Relaxed structures from a DFT study of interstitial C at the coincidence interface of RuAl(110) with N-terminated TiN(111)

They can include metastable forms and reference structures, such as a clean host or a free molecule. Learned potentials proposed many of the starting structures, and made any amorphous part.

A periodic cell (Al78CN84Ru78Ti63), relaxed in r2SCAN with the first 68 atoms held:
304
Lattice="-2.9827 8.4365 0 -17.8964 -4.2182 0 0.0428 -0.6317 20.9972" pbc="T T T"
Ti -6.276 -0.769 17.341
Ti -1.321 0.802 17.264
Ti -15.205 1.019 17.34
Ti -4.257 1.421 17.283
Ti -18.213 1.636 17.342
Ti -11.225 5.445 17.327
Ti -3.301 6.458 17.33
Ti -16.229 -4.036 17.393
Ti -11.24 -2.417 17.398
Ti -17.233 -1.185 17.447
Ti -9.238 -0.168 17.371
Ti -12.188 0.432 17.402
Ti -7.21 2.055 17.411
Ti -16.2 3.789 17.416
Ti -5.223 4.242 17.444
Ti -8.235 4.855 17.353
Ti -6.272 7.06 17.384
Ti -14.247 -1.791 17.511
Ti -10.185 2.658 17.452
Ti -13.209 3.204 17.458
Ti -2.273 3.633 17.485
N -17.883 -4.485 18.329
N -19.894 1.172 18.316
N -3.921 3.05 18.325
N -17.866 3.3 18.32
N -6.909 3.782 18.322
N -18.877 -1.853 18.401
N -2.942 0.342 18.428
N -14.887 2.618 18.404
N -9.933 4.431 18.433
N -4.916 5.973 18.383
N -15.898 -2.361 18.492
N -10.828 -0.698 18.526
N -16.986 0.495 18.493
N -5.899 0.877 18.505
N -8.864 1.602 18.53
N -11.845 2.06 18.506
N -12.892 4.904 18.521
N -12.853 -2.908 18.565
N -7.933 -1.406 18.616
N -13.88 -0.031 18.613
N -7.905 6.545 18.618
Ru -12.301 -0.96 19.931
Ru -15.267 -0.964 19.99
Ru -9.402 -0.799 20.03
Ru -6.415 -0.804 19.986
Al -1.974 1.276 20.005
Ru -18.279 -0.886 20.083
Ru -3.489 -0.833 20.1
Al -13.861 1.266 20.127
Ru -9.4 3.31 20.069
Ru -12.399 3.364 20.076
Al -10.833 5.459 20.068
Al -16.813 -3.007 20.161
Al -10.811 -3.02 20.215
Al -19.839 1.221 20.199
Al -16.813 1.253 20.227
Al -10.934 1.277 20.153
Al -7.927 1.266 20.227
Al -4.974 1.277 20.187
Ru -18.278 3.332 20.22
Ru -3.528 3.348 20.229
Ru -15.349 3.351 20.187
Ru -6.46 3.392 20.171
Al -7.901 5.463 20.235
Al -4.966 5.511 20.235
Ru -3.383 7.598 20.181
Al -13.825 -3.034 20.267
Ru -9.457 6.099 1.147
Ru -18.413 -2.357 1.164
Ru -15.417 -2.358 1.209
Ru -12.384 -2.331 1.219
Al -16.877 -0.253 1.242
Al -13.913 -0.255 1.239
Ru -15.366 1.836 1.179
Ru -12.413 1.837 1.154
Ru -9.448 1.837 1.206
Ru -18.372 1.864 1.205
Ru -6.457 1.866 1.216
Ru -3.456 1.894 1.179
Al -13.864 3.975 1.239
Al -10.918 3.968 1.2
Ru -12.382 6.116 1.173
Ru -6.477 6.095 1.245
Ru -3.479 6.081 1.21
Al -10.931 -0.241 1.26
Al -7.909 -0.236 1.27
Al -4.963 -0.228 1.268
Al -2.027 -0.239 1.257
Al -19.905 3.969 1.302
Al -16.867 3.972 1.31
Al -7.974 3.973 1.271
Al -4.988 3.986 1.345
Al -1.935 3.984 1.264
Al -16.919 -2.356 3.319
Al -13.924 -2.355 3.305
Al -10.895 -2.349 3.308
Ru -18.381 -0.246 3.349
Ru -15.409 -0.242 3.333
Ru -12.422 -0.241 3.332
Ru -9.418 -0.241 3.345
Ru -6.44 -0.238 3.345
Al -19.874 1.868 3.337
Al -16.882 1.868 3.328
Al -13.902 1.865 3.32
Al -10.94 1.861 3.33
Al -7.931 1.866 3.337
Al -4.942 1.872 3.336
Al -1.988 1.868 3.327
Ru -15.381 3.975 3.334
Ru -12.4 3.971 3.304
Ru -9.442 3.969 3.321
Al -10.898 6.084 3.295
Al -7.964 6.082 3.326
Al -4.961 6.081 3.343
Ru -3.474 -0.238 3.354
Ru -18.39 3.973 3.355
Ru -6.464 3.972 3.374
Ru -3.456 3.972 3.368
Ru -3.491 8.196 3.353
Ru -18.403 -2.354 5.446
Ru -15.407 -2.353 5.416
Ru -12.434 -2.351 5.377
Ru -9.392 -2.351 5.382
Al -13.921 -0.231 5.448
Al -10.928 -0.205 5.415
Ru -12.438 1.89 5.45
Ru -9.412 1.877 5.417
Al -16.884 3.975 5.439
Al -13.897 3.99 5.42
Al -10.929 3.97 5.439
Ru -9.433 6.086 5.436
Ru -6.456 6.085 5.439
Al -16.898 -0.242 5.471
Al -7.908 -0.23 5.459
Al -4.963 -0.242 5.47
Al -2.001 -0.244 5.462
Ru -18.384 1.86 5.453
Ru -15.404 1.882 5.457
Ru -6.428 1.872 5.463
Ru -3.476 1.87 5.478
Al -19.881 3.974 5.452
Al -7.948 3.979 5.457
Al -4.947 3.979 5.472
Al -1.982 3.974 5.479
Ru -3.469 6.082 5.454
Al -10.888 -2.153 7.276
Al -10.894 1.855 7.437
Al -16.911 -2.363 7.481
Al -13.895 -2.352 7.463
Ru -9.388 -0.229 7.549
Al -7.894 1.881 7.515
Al -10.908 6.087 7.505
Al -7.977 6.071 7.52
Al -4.952 6.077 7.536
Ru -15.409 -0.251 7.589
Ru -6.419 -0.257 7.64
Ru -3.499 -0.282 7.613
Ru -0.514 -0.273 7.566
Ru -18.418 -0.231 7.62
Ru -12.43 -0.243 7.586
Al -16.917 1.848 7.553
Al -13.95 1.836 7.561
Al -19.869 1.869 7.551
Al -4.959 1.87 7.589
Al -2.015 1.855 7.556
Ru -18.353 3.965 7.559
Ru -15.362 3.965 7.603
Ru -12.486 4.003 7.639
Ru -9.449 3.975 7.573
Ru -6.436 4.005 7.588
Ru -3.469 3.997 7.642
C -13.942 4.942 8.722
Ru -12.252 1.796 9.547
Al -19.903 4.005 9.519
Ru -12.404 -2.481 9.587
Ru -18.377 -2.385 9.612
Ru -15.438 -2.361 9.57
Al -16.924 -0.297 9.573
Al -10.865 -0.338 9.576
Al -7.928 -0.271 9.56
Al -13.906 -0.244 9.614
Al -2.047 -0.222 9.579
Ru -9.365 1.792 9.619
Al -10.834 3.88 9.627
Al -7.917 3.928 9.56
Al -4.906 3.921 9.64
Al -16.962 3.954 9.626
Ru -9.396 -2.442 9.668
Al -5.009 -0.265 9.726
Ru -15.514 1.843 9.722
Ru -3.44 1.831 9.721
Ru -6.431 1.891 9.721
Al -1.979 3.918 9.676
Ru -18.486 1.928 9.804
Ru -9.445 5.999 9.813
Ru -6.444 5.994 9.766
Ru -3.545 6.154 9.861
Al -13.692 3.611 10.158
N -7.954 -1.35 11.17
N -0.006 -0.316 11.223
N -1.968 5.234 11.183
N -7.918 6.613 11.176
N -2.95 0.298 11.274
N -16.746 0.49 11.302
N -3.997 3.142 11.289
N -17.841 3.331 11.313
N -6.977 3.604 11.262
N -9.948 4.331 11.312
N -5.016 5.905 11.267
N -18.852 -1.629 11.387
N -10.906 -0.756 11.446
N -5.917 0.771 11.361
N -12.883 4.841 11.414
N -12.845 -2.975 11.468
N -15.871 -2.314 11.473
N -13.841 -0.178 11.495
N -8.932 1.428 11.476
N -11.949 2.172 11.488
N -14.858 2.797 11.45
Ti -10.62 0.972 12.345
Ti -2.634 1.999 12.338
Ti -5.656 2.545 12.343
Ti -19.495 2.779 12.292
Ti -14.535 -3.415 12.389
Ti -17.54 -2.804 12.384
Ti -9.566 -1.858 12.414
Ti -12.535 -1.265 12.448
Ti -18.536 -0.032 12.449
Ti -7.612 0.35 12.446
Ti -13.55 1.536 12.403
Ti -16.505 2.161 12.375
Ti -8.623 3.151 12.381
Ti -3.65 4.772 12.393
Ti -6.601 5.372 12.427
Ti -4.603 7.624 12.395
Ti -15.53 -0.656 12.459
Ti -4.621 -0.24 12.466
Ti -9.564 5.97 12.46
Ti -11.571 3.78 12.56
Ti -14.548 4.411 12.619
N -1.314 0.844 13.638
N -18.196 1.658 13.634
N -2.296 3.659 13.646
N -5.278 4.229 13.635
N -3.289 6.455 13.605
N -6.275 7.036 13.64
N -16.22 -4.015 13.665
N -14.208 -1.811 13.747
N -17.198 -1.178 13.691
N -6.277 -0.795 13.684
N -9.245 -0.189 13.719
N -12.222 0.424 13.748
N -15.205 1.036 13.716
N -4.286 1.442 13.654
N -7.26 2.022 13.68
N -10.231 2.62 13.724
N -16.207 3.835 13.743
N -8.249 4.836 13.652
N -11.225 5.468 13.706
N -11.22 -2.375 13.762
N -13.207 3.223 13.78
Ti -17.867 -4.545 14.817
Ti -2.968 0.263 14.839
Ti -15.885 -2.31 14.934
Ti -18.88 -1.711 14.867
Ti -7.899 -1.325 14.913
Ti -10.869 -0.725 14.928
Ti -13.881 -0.138 14.948
Ti -16.87 0.49 14.902
Ti -5.945 0.879 14.889
Ti -19.864 1.118 14.858
Ti -8.912 1.498 14.928
Ti -3.943 3.109 14.857
Ti -17.856 3.296 14.864
Ti -6.927 3.709 14.869
Ti -9.887 4.329 14.918
Ti -4.979 5.929 14.866
Ti -7.936 6.532 14.89
Ti -12.9 -2.902 14.99
Ti -11.898 2.1 14.957
Ti -14.86 2.694 14.954
Ti -12.872 4.941 14.971
N -1.642 -0.852 16.046
N -14.539 -3.434 16.131
N -17.538 -2.851 16.061
N -4.615 -0.257 16.103
N -18.54 -0.06 16.1
N -7.589 0.371 16.146
N -2.632 1.979 16.052
N -16.546 2.162 16.111
N -5.604 2.58 16.081
N -19.531 2.793 16.052
N -8.578 3.183 16.119
N -11.553 3.764 16.149
N -3.62 4.778 16.056
N -6.592 5.396 16.079
N -9.562 6.003 16.115
N -9.566 -1.825 16.159
N -12.557 -1.249 16.197
N -15.55 -0.679 16.17
N -10.56 0.975 16.163
N -13.545 1.541 16.157
N -14.531 4.363 16.165

A slab (Al78CN84Ru78Ti63), relaxed in r2SCAN with the first 68 atoms held:
304
Lattice="-2.9827 8.4365 0 -17.8964 -4.2182 0 0 0 32.23" pbc="T T F"
Ti -1.321 0.802 12.336
Ti -6.276 -0.769 12.412
Ti -9.238 -0.168 12.442
Ti -15.205 1.019 12.412
Ti -4.257 1.421 12.355
Ti -18.213 1.636 12.414
Ti -8.235 4.855 12.425
Ti -11.225 5.445 12.398
Ti -3.301 6.458 12.401
Ti -11.24 -2.417 12.469
Ti -17.233 -1.185 12.519
Ti -12.188 0.432 12.473
Ti -7.21 2.055 12.483
Ti -10.185 2.658 12.524
Ti -13.209 3.204 12.53
Ti -16.2 3.789 12.487
Ti -5.223 4.242 12.515
Ti -19.212 4.401 12.464
Ti -6.272 7.06 12.455
Ti -14.247 -1.791 12.582
Ti -2.273 3.633 12.556
N -3.921 3.05 13.396
N -17.866 3.3 13.392
N -6.909 3.782 13.394
N -1.998 5.39 13.387
N -2.969 8.17 13.4
N -2.942 0.342 13.499
N -0.981 2.365 13.473
N -14.887 2.618 13.476
N -9.933 4.431 13.505
N -4.916 5.973 13.455
N -12.853 -2.908 13.636
N -15.898 -2.361 13.563
N -10.828 -0.698 13.597
N -16.986 0.495 13.564
N -5.899 0.877 13.577
N -8.864 1.602 13.601
N -11.845 2.06 13.577
N -12.892 4.904 13.593
N -7.933 -1.406 13.687
N -13.88 -0.031 13.684
N -7.905 6.545 13.69
Ru -12.301 -0.96 15.003
Ru -15.267 -0.964 15.062
Ru -9.402 -0.799 15.101
Ru -6.415 -0.804 15.058
Al -1.974 1.276 15.077
Ru -9.4 3.31 15.141
Ru -12.399 3.364 15.148
Al -10.833 5.459 15.139
Al -16.813 -3.007 15.232
Ru -18.279 -0.886 15.155
Al -13.861 1.266 15.199
Al -10.934 1.277 15.225
Ru -6.46 3.392 15.242
Ru -6.472 7.604 15.171
Al -13.825 -3.034 15.338
Al -16.813 1.253 15.299
Al -7.927 1.266 15.298
Al -4.974 1.277 15.258
Ru -18.278 3.332 15.291
Ru -3.528 3.348 15.3
Ru -15.349 3.351 15.258
Al -13.794 5.417 15.286
Al -1.943 5.439 15.27
Al -7.901 5.463 15.307
Al -4.966 5.511 15.307
Ru -3.383 7.598 15.253
C -10.279 2.681 6.256
N -9.252 1.779 6.405
N -12.894 -2.902 6.542
N -15.855 -2.283 6.531
N -7.918 -1.32 6.517
N -13.848 -0.05 6.533
N -2.968 0.3 6.495
N -16.848 0.514 6.523
N -5.976 0.893 6.508
N -11.583 2.234 6.461
N -0.95 2.525 6.506
N -14.831 2.705 6.543
N -3.938 3.12 6.502
N -17.84 3.323 6.529
N -10.003 4.024 6.465
N -1.943 5.333 6.508
N -4.935 5.929 6.499
N -7.971 6.485 6.492
N -2.937 8.153 6.501
N -10.906 -0.688 6.601
N -6.924 3.703 6.56
N -12.909 4.919 6.6
Ti -4.613 -0.228 7.245
Ti -9.584 5.962 7.242
Ti -4.593 7.639 7.24
Ti -14.56 -3.416 7.309
Ti -17.516 -2.802 7.267
Ti -9.581 -1.809 7.331
Ti -12.586 -1.224 7.337
Ti -15.529 -0.586 7.295
Ti -18.516 0.003 7.275
Ti -13.521 1.62 7.274
Ti -2.601 2.003 7.253
Ti -16.527 2.204 7.291
Ti -5.546 2.595 7.292
Ti -19.51 2.815 7.259
Ti -14.603 4.424 7.346
Ti -3.593 4.824 7.273
Ti -6.561 5.433 7.28
Ti -7.518 0.325 7.359
Ti -8.396 3.219 7.535
Ti -10.593 0.833 7.61
Ti -11.736 3.921 7.593
N -6.306 -0.784 8.712
N -14.193 -1.783 8.827
N -17.18 -1.178 8.811
N -9.247 -0.169 8.794
N -12.226 0.439 8.82
N -1.3 0.829 8.774
N -15.176 1.024 8.804
N -4.302 1.428 8.77
N -18.167 1.627 8.805
N -7.29 2.018 8.783
N -13.201 3.218 8.826
N -2.275 3.644 8.781
N -16.176 3.841 8.817
N -5.274 4.242 8.786
N -19.175 4.446 8.797
N -8.294 4.842 8.776
N -11.239 5.451 8.807
N -3.275 6.449 8.78
N -6.293 7.044 8.762
N -11.246 -2.393 8.859
N -10.242 2.619 8.957
Ti -2.974 0.279 9.88
Ti -16.818 0.495 9.932
Ti -5.962 0.903 9.937
Ti -0.967 2.508 9.915
Ti -3.945 3.107 9.934
Ti -17.829 3.292 9.942
Ti -1.938 5.312 9.928
Ti -4.965 5.921 9.93
Ti -7.98 6.537 9.917
Ti -2.92 8.118 9.873
Ti -12.886 -2.904 10.003
Ti -15.859 -2.306 9.979
Ti -7.973 -1.323 9.968
Ti -10.885 -0.743 10.04
Ti -13.831 -0.121 9.98
Ti -14.85 2.708 9.97
Ti -6.892 3.712 9.995
Ti -9.902 4.306 10.006
Ti -12.928 4.949 10.026
Ti -8.92 1.516 10.059
Ti -11.877 2.097 10.064
N -17.52 -2.856 11.123
N -4.614 -0.256 11.149
N -2.615 1.967 11.113
N -19.526 2.788 11.114
N -3.612 4.775 11.129
N -6.595 5.415 11.144
N -4.629 7.589 11.101
N -9.576 -1.843 11.238
N -15.537 -0.674 11.223
N -18.52 -0.064 11.163
N -7.581 0.367 11.214
N -13.551 1.544 11.217
N -16.536 2.158 11.167
N -5.594 2.579 11.161
N -8.582 3.197 11.204
N -11.574 3.771 11.223
N -14.543 4.354 11.23
N -17.51 4.993 11.189
N -9.57 6.004 11.167
N -12.566 -1.259 11.258
N -10.566 0.969 11.25
Ru -12.371 1.199 17.228
Ru -0.471 1.226 17.234
Ru -3.416 1.256 17.249
Ru -9.419 5.464 17.227
Ru -15.368 -2.993 17.287
Al -16.831 -0.889 17.311
Al -13.865 -0.894 17.31
Al -10.89 -0.879 17.329
Al -7.874 -0.871 17.346
Al -4.926 -0.865 17.341
Ru -18.329 1.228 17.277
Ru -15.32 1.199 17.25
Ru -9.407 1.2 17.277
Ru -6.419 1.229 17.291
Al -13.822 3.339 17.314
Al -10.877 3.333 17.272
Al -7.938 3.337 17.342
Al -1.893 3.348 17.333
Ru -3.437 5.447 17.285
Ru -15.323 5.467 17.3
Ru -12.342 5.481 17.254
Ru -6.437 5.459 17.318
Al -4.968 7.561 17.326
Al -19.857 3.335 17.373
Al -16.82 3.337 17.385
Al -4.947 3.35 17.415
Al -16.868 -2.992 19.391
Al -13.862 -2.993 19.412
Ru -18.333 -0.88 19.416
Ru -15.355 -0.883 19.404
Ru -12.374 -0.881 19.414
Ru -9.392 -0.881 19.427
Ru -6.407 -0.875 19.426
Al -16.835 1.232 19.395
Al -13.853 1.228 19.394
Al -10.892 1.225 19.399
Al -7.912 1.228 19.416
Al -4.908 1.237 19.404
Al -1.936 1.232 19.389
Ru -18.341 3.343 19.435
Ru -15.336 3.339 19.417
Ru -12.36 3.335 19.387
Ru -9.408 3.335 19.403
Ru -6.432 3.333 19.445
Ru -3.415 3.338 19.437
Al -13.841 5.445 19.413
Al -10.878 5.45 19.404
Al -7.928 5.447 19.407
Al -4.924 5.444 19.417
Al -1.935 5.452 19.41
Ru -6.415 7.562 19.427
Ru -3.444 7.561 19.426
Ru -15.361 -2.992 21.525
Al -16.844 -0.882 21.523
Al -13.867 -0.885 21.521
Al -10.884 -0.884 21.526
Al -7.902 -0.88 21.53
Al -4.92 -0.878 21.534
Ru -18.334 1.228 21.524
Ru -15.352 1.227 21.522
Ru -12.374 1.224 21.525
Ru -9.398 1.225 21.53
Ru -6.411 1.229 21.534
Ru -3.424 1.232 21.53
Ru -0.446 1.229 21.525
Al -19.837 3.335 21.524
Al -16.84 3.336 21.518
Al -13.851 3.334 21.513
Al -10.888 3.336 21.517
Al -7.919 3.337 21.53
Al -4.92 3.338 21.528
Al -1.929 3.341 21.53
Ru -15.352 5.445 21.528
Ru -12.37 5.445 21.531
Ru -9.396 5.448 21.534
Ru -6.418 5.446 21.531
Ru -3.43 5.446 21.531
Al -4.923 7.556 21.533
Al -16.849 -2.991 23.63
Al -13.866 -2.992 23.627
Ru -18.338 -0.882 23.621
Ru -15.356 -0.884 23.618
Ru -12.376 -0.885 23.62
Ru -9.394 -0.882 23.625
Ru -6.411 -0.88 23.628
Al -16.845 1.226 23.628
Al -13.864 1.225 23.63
Al -10.887 1.225 23.634
Al -7.906 1.227 23.635
Al -4.919 1.228 23.635
Al -1.934 1.228 23.635
Ru -18.338 3.335 23.616
Ru -15.353 3.335 23.614
Ru -12.375 3.335 23.618
Ru -9.398 3.335 23.623
Ru -6.414 3.336 23.623
Ru -3.428 3.338 23.623
Al -13.864 5.444 23.633
Al -10.884 5.445 23.639
Al -7.905 5.446 23.639
Al -4.922 5.446 23.634
Al -1.933 5.445 23.628
Ru -6.411 7.557 23.626
Ru -3.426 7.554 23.622
Ru -15.358 -2.993 25.722
Al -16.847 -0.881 25.706
Al -13.868 -0.882 25.706
Al -10.887 -0.884 25.709
Al -7.903 -0.883 25.712
Al -4.919 -0.886 25.712
Ru -18.337 1.228 25.722
Ru -15.356 1.23 25.723
Ru -12.377 1.225 25.727
Ru -9.395 1.224 25.73
Ru -6.409 1.226 25.727
Ru -3.427 1.226 25.728
Ru -0.442 1.226 25.727
Al -19.83 3.334 25.705
Al -16.847 3.336 25.702
Al -13.866 3.337 25.704
Al -10.888 3.335 25.709
Al -7.904 3.334 25.709
Al -4.918 3.335 25.708
Al -1.933 3.336 25.707
Ru -15.361 5.444 25.723
Ru -12.377 5.446 25.73
Ru -9.396 5.443 25.733
Ru -6.41 5.44 25.729
Ru -3.425 5.444 25.724
Al -4.917 7.552 25.71

A slab (Al78CN84Ru78Ti63), relaxed in r2SCAN with the first 68 atoms held:
304
Lattice="-2.9827 8.4365 0 -17.8964 -4.2182 0 0 0 32.23" pbc="T T F"
Ti -1.321 0.802 12.336
Ti -6.276 -0.769 12.412
Ti -9.238 -0.168 12.442
Ti -15.205 1.019 12.412
Ti -4.257 1.421 12.355
Ti -18.213 1.636 12.414
Ti -8.235 4.855 12.425
Ti -11.225 5.445 12.398
Ti -3.301 6.458 12.401
Ti -11.24 -2.417 12.469
Ti -17.233 -1.185 12.519
Ti -12.188 0.432 12.473
Ti -7.21 2.055 12.483
Ti -10.185 2.658 12.524
Ti -13.209 3.204 12.53
Ti -16.2 3.789 12.487
Ti -5.223 4.242 12.515
Ti -19.212 4.401 12.464
Ti -6.272 7.06 12.455
Ti -14.247 -1.791 12.582
Ti -2.273 3.633 12.556
N -3.921 3.05 13.396
N -17.866 3.3 13.392
N -6.909 3.782 13.394
N -1.998 5.39 13.387
N -2.969 8.17 13.4
N -2.942 0.342 13.499
N -0.981 2.365 13.473
N -14.887 2.618 13.476
N -9.933 4.431 13.505
N -4.916 5.973 13.455
N -12.853 -2.908 13.636
N -15.898 -2.361 13.563
N -10.828 -0.698 13.597
N -16.986 0.495 13.564
N -5.899 0.877 13.577
N -8.864 1.602 13.601
N -11.845 2.06 13.577
N -12.892 4.904 13.593
N -7.933 -1.406 13.687
N -13.88 -0.031 13.684
N -7.905 6.545 13.69
Ru -12.301 -0.96 15.003
Ru -15.267 -0.964 15.062
Ru -9.402 -0.799 15.101
Ru -6.415 -0.804 15.058
Al -1.974 1.276 15.077
Ru -9.4 3.31 15.141
Ru -12.399 3.364 15.148
Al -10.833 5.459 15.139
Al -16.813 -3.007 15.232
Ru -18.279 -0.886 15.155
Al -13.861 1.266 15.199
Al -10.934 1.277 15.225
Ru -6.46 3.392 15.242
Ru -6.472 7.604 15.171
Al -13.825 -3.034 15.338
Al -16.813 1.253 15.299
Al -7.927 1.266 15.298
Al -4.974 1.277 15.258
Ru -18.278 3.332 15.291
Ru -3.528 3.348 15.3
Ru -15.349 3.351 15.258
Al -13.794 5.417 15.286
Al -1.943 5.439 15.27
Al -7.901 5.463 15.307
Al -4.966 5.511 15.307
Ru -3.383 7.598 15.253
N -15.862 -2.292 6.54
N -7.933 -1.293 6.54
N -2.956 0.32 6.5
N -16.857 0.518 6.537
N -5.948 0.92 6.52
N -8.926 1.518 6.549
N -0.954 2.532 6.512
N -3.948 3.133 6.51
N -17.851 3.334 6.534
N -6.938 3.728 6.522
N -9.921 4.325 6.541
N -1.95 5.341 6.513
N -4.942 5.94 6.506
N -7.933 6.539 6.517
N -2.943 8.157 6.506
N -12.888 -2.899 6.559
N -10.908 -0.69 6.559
N -13.879 -0.088 6.559
N -11.898 2.116 6.563
N -14.872 2.724 6.558
N -12.898 4.93 6.558
Ti -2.617 2.021 7.247
Ti -4.607 7.643 7.237
Ti -14.542 -3.408 7.305
Ti -17.524 -2.8 7.264
Ti -9.581 -1.806 7.302
Ti -12.555 -1.202 7.317
Ti -15.535 -0.595 7.299
Ti -4.616 -0.193 7.251
Ti -18.522 0.012 7.269
Ti -7.596 0.406 7.293
Ti -10.57 1.006 7.322
Ti -13.549 1.608 7.317
Ti -16.532 2.216 7.289
Ti -5.604 2.621 7.268
Ti -19.516 2.822 7.255
Ti -8.589 3.218 7.293
Ti -11.571 3.817 7.309
Ti -14.55 4.422 7.316
Ti -3.614 4.831 7.262
Ti -6.6 5.427 7.264
Ti -9.584 6.027 7.278
N -17.191 -1.182 8.83
N -6.275 -0.771 8.814
N -9.256 -0.168 8.843
N -1.297 0.831 8.791
N -4.285 1.433 8.797
N -18.181 1.626 8.824
N -7.264 2.036 8.829
N -2.278 3.647 8.799
N -16.195 3.842 8.845
N -5.276 4.247 8.796
N -19.182 4.445 8.815
N -8.261 4.843 8.814
N -11.241 5.443 8.837
N -3.276 6.45 8.797
N -6.273 7.053 8.795
N -11.236 -2.388 8.858
N -14.208 -1.79 8.858
N -12.23 0.42 8.86
N -15.201 1.017 8.852
N -10.243 2.634 8.852
N -13.215 3.234 8.858
Ti -2.968 0.285 9.872
Ti -16.839 0.489 9.937
Ti -5.96 0.9 9.931
Ti -0.97 2.509 9.912
Ti -3.957 3.105 9.932
Ti -17.835 3.294 9.937
Ti -6.926 3.719 9.95
Ti -9.91 4.326 9.944
Ti -1.953 5.312 9.923
Ti -4.971 5.922 9.925
Ti -7.962 6.53 9.937
Ti -2.923 8.119 9.873
Ti -12.879 -2.907 9.996
Ti -15.857 -2.313 9.978
Ti -7.938 -1.312 9.962
Ti -10.869 -0.715 9.984
Ti -13.839 -0.125 9.979
Ti -8.911 1.513 9.995
Ti -11.892 2.108 9.993
Ti -14.867 2.702 9.969
Ti -12.897 4.931 9.969
N -17.523 -2.856 11.131
N -2.616 1.968 11.119
N -19.529 2.787 11.119
N -3.614 4.774 11.132
N -6.596 5.405 11.148
N -4.628 7.589 11.108
N -9.574 -1.839 11.206
N -12.56 -1.253 11.249
N -15.541 -0.675 11.231
N -4.615 -0.253 11.157
N -18.524 -0.066 11.171
N -7.584 0.37 11.21
N -10.566 0.978 11.226
N -13.549 1.544 11.21
N -16.536 2.158 11.172
N -5.601 2.583 11.156
N -8.591 3.195 11.188
N -11.568 3.766 11.205
N -14.531 4.357 11.218
N -17.51 4.993 11.195
N -9.571 6.003 11.164
Ru -12.37 1.203 17.227
Ru -0.471 1.228 17.235
Ru -9.419 5.468 17.226
Ru -15.367 -2.991 17.287
Al -16.831 -0.887 17.315
Al -13.866 -0.891 17.31
Al -10.889 -0.875 17.328
Al -7.873 -0.867 17.344
Al -4.924 -0.861 17.341
Ru -18.329 1.231 17.277
Ru -15.321 1.201 17.251
Ru -9.406 1.206 17.277
Ru -6.417 1.234 17.291
Ru -3.414 1.26 17.251
Al -13.823 3.343 17.315
Al -10.876 3.337 17.273
Al -7.935 3.341 17.343
Al -1.893 3.351 17.336
Ru -15.324 5.471 17.3
Ru -12.341 5.485 17.254
Ru -6.435 5.463 17.317
Ru -3.436 5.451 17.285
Al -4.966 7.565 17.329
Al -19.857 3.339 17.376
Al -16.821 3.341 17.386
Al -4.945 3.354 17.417
Al -16.868 -2.985 19.396
Al -13.865 -2.987 19.413
Ru -18.335 -0.875 19.421
Ru -15.355 -0.878 19.409
Ru -12.372 -0.876 19.413
Ru -9.391 -0.875 19.425
Ru -6.407 -0.868 19.424
Al -16.836 1.236 19.394
Al -13.849 1.234 19.388
Al -10.891 1.232 19.398
Al -7.911 1.235 19.415
Al -4.903 1.243 19.406
Al -1.933 1.238 19.394
Ru -18.342 3.349 19.438
Ru -15.337 3.345 19.42
Ru -12.359 3.342 19.386
Ru -9.407 3.341 19.402
Ru -6.428 3.339 19.448
Ru -3.412 3.344 19.441
Al -13.839 5.451 19.411
Al -10.876 5.456 19.403
Al -7.93 5.454 19.4
Al -4.921 5.452 19.416
Al -1.933 5.458 19.411
Ru -6.413 7.568 19.431
Ru -3.441 7.569 19.431
Ru -15.362 -2.983 21.528
Al -16.848 -0.873 21.534
Al -13.864 -0.879 21.522
Al -10.882 -0.875 21.523
Al -7.901 -0.87 21.528
Al -4.92 -0.864 21.534
Ru -18.333 1.237 21.519
Ru -15.339 1.236 21.508
Ru -12.373 1.233 21.526
Ru -9.399 1.234 21.528
Ru -6.41 1.239 21.531
Ru -3.42 1.242 21.533
Ru -0.445 1.238 21.532
Al -19.836 3.344 21.54
Al -16.844 3.345 21.526
Al -13.848 3.346 21.513
Al -10.886 3.345 21.516
Al -7.92 3.344 21.53
Al -4.913 3.347 21.537
Al -1.927 3.351 21.546
Ru -15.35 5.453 21.525
Ru -12.366 5.455 21.529
Ru -9.394 5.458 21.535
Ru -6.428 5.455 21.517
Ru -3.429 5.455 21.526
Al -4.916 7.566 21.543
Al -16.85 -2.975 23.64
Al -13.865 -2.986 23.623
Ru -15.347 -0.876 23.619
Ru -12.37 -0.875 23.617
Ru -9.392 -0.871 23.623
Ru -6.413 -0.866 23.624
Al -16.806 1.236 23.577
Al -13.861 1.237 23.636
Al -10.887 1.237 23.636
Al -7.906 1.238 23.628
Al -4.916 1.245 23.631
Al -1.93 1.233 23.646
Ru -18.337 3.334 23.647
Ru -15.345 3.349 23.614
Ru -12.37 3.349 23.616
Ru -9.399 3.345 23.622
Ru -6.419 3.344 23.623
Al -13.861 5.455 23.627
Al -10.881 5.457 23.64
Al -7.904 5.456 23.645
Al -4.957 5.457 23.584
Al -1.931 5.457 23.611
Ru -6.417 7.571 23.628
Ru -18.34 -0.858 23.654
Ru -3.424 3.361 23.654
Ru -3.421 7.552 23.656
Ru -15.335 -2.962 25.727
Al -16.829 -0.887 25.725
Al -13.857 -0.85 25.708
Al -10.881 -0.863 25.71
Al -7.905 -0.878 25.712
Al -4.927 -0.893 25.715
Ru -15.375 1.245 25.722
Ru -12.371 1.245 25.73
Ru -9.387 1.239 25.726
Ru -6.412 1.228 25.722
Ru -3.446 1.22 25.733
Ru -0.439 1.238 25.743
Al -13.87 3.346 25.707
Al -10.886 3.347 25.71
Al -4.935 3.327 25.723
Al -1.942 3.297 25.744
Al -19.816 3.397 25.739
Al -16.828 3.37 25.718
Al -7.897 3.35 25.712
Ru -9.398 5.449 25.735
Ru -15.354 5.468 25.717
Ru -12.382 5.456 25.726
Ru -6.387 5.451 25.729
Al -4.93 7.583 25.73
Ru -18.337 1.239 25.778
Ru -3.421 5.456 25.781
C -1.93 5.444 26.859
